Relaxed point defects in Zr5Ge4 (P41212)

Each is one defect in a periodic cell, named by the atoms that it adds and removes. Nearby atoms may have rearranged, and its site needn't be the most stable one. Unless it was free, the lattice is the bulk crystal's, which may come from another functional.

One interstitial He atom (Ge32HeZr40), relaxed in r2SCAN with the lattice free:
73
Lattice="-7.2542 -7.2542 0.0003 7.2477 0.006 13.2493 -14.4999 14.501 -26.4894" pbc="T T T"
Zr -14.506 13.382 -24.871
Zr -18.159 9.763 -24.83
Ge -19.605 7.56 -24.039
Ge -15.542 8.705 -20.915
Ge -18.419 5.83 -20.752
Zr -13.385 10.887 -20.296
Zr -15.756 6.01 -19.876
Zr -14.522 8.366 -18.262
Zr -10.872 11.995 -18.2
Ge -12.337 9.855 -17.605
Ge -16.701 6.965 -17.448
Zr -14.511 4.758 -16.98
Zr -9.641 9.634 -16.568
Zr -12.01 7.258 -16.177
Ge -9.864 12.33 -15.545
Ge -13.499 5.801 -14.288
Ge -10.595 8.669 -14.128
Zr -8.394 10.889 -13.659
Zr -11.023 6.141 -12.787
Ge -13.086 3.911 -12.375
Ge -8.695 8.325 -12.218
Zr -10.885 2.533 -11.593
Zr -7.208 6.156 -11.555
Ge -9.449 4.664 -10.884
Ge -12.295 0.3 -10.826
Zr -7.251 9.766 -10.335
Zr -12.148 4.882 -9.934
Zr -9.757 7.252 -9.557
Ge -7.538 5.053 -9.034
Ge -11.906 2.172 -8.915
Zr -9.779 3.646 -8.297
Zr -6.148 7.247 -8.275
Ge -8.284 1.464 -7.661
Ge -11.173 -1.428 -7.522
Zr -6.136 3.628 -7.035
Zr -3.637 8.384 -6.236
Ge -8.694 3.346 -5.748
Ge -5.802 6.236 -5.609
Zr -7.273 1.117 -4.996
Zr -3.619 4.741 -4.973
Ge -5.093 2.614 -4.355
Ge -9.467 -0.273 -4.237
Zr -7.268 -2.492 -3.713
Zr -2.383 2.372 -3.336
Zr -4.753 0.015 -2.936
Ge -6.965 2.225 -2.445
Ge -2.602 5.072 -2.385
Zr -4.732 3.635 -1.678
Zr -1.109 7.312 -1.716
Ge -6.193 -1.429 -1.053
Ge -3.355 1.434 -0.895
Zr -1.125 3.497 -0.484
Zr -6.028 1.244 -0.011
He -1.55 5.712 -0.009
Zr -3.631 -1.129 0.388
Ge -5.851 -3.33 0.857
Ge -1.465 1.021 1.017
Ge -2.19 -2.599 2.274
Zr -0.008 2.509 2.906
Zr -4.886 -2.376 3.298
Zr -2.508 0.008 3.709
Ge -0.301 -2.182 4.177
Ge -4.665 -5.072 4.335
Zr -2.525 -3.607 4.929
Zr 1.1 -0.003 4.991
Zr -1.256 -1.237 6.605
Zr 3.621 1.135 7.025
Ge -1.436 -3.9 7.481
Ge 1.439 -1.023 7.644
Ge 0.294 -5.086 10.769
Zr 2.497 -3.64 11.559
Zr 6.116 0.013 11.6
Zr 1.224 -6.005 13.234
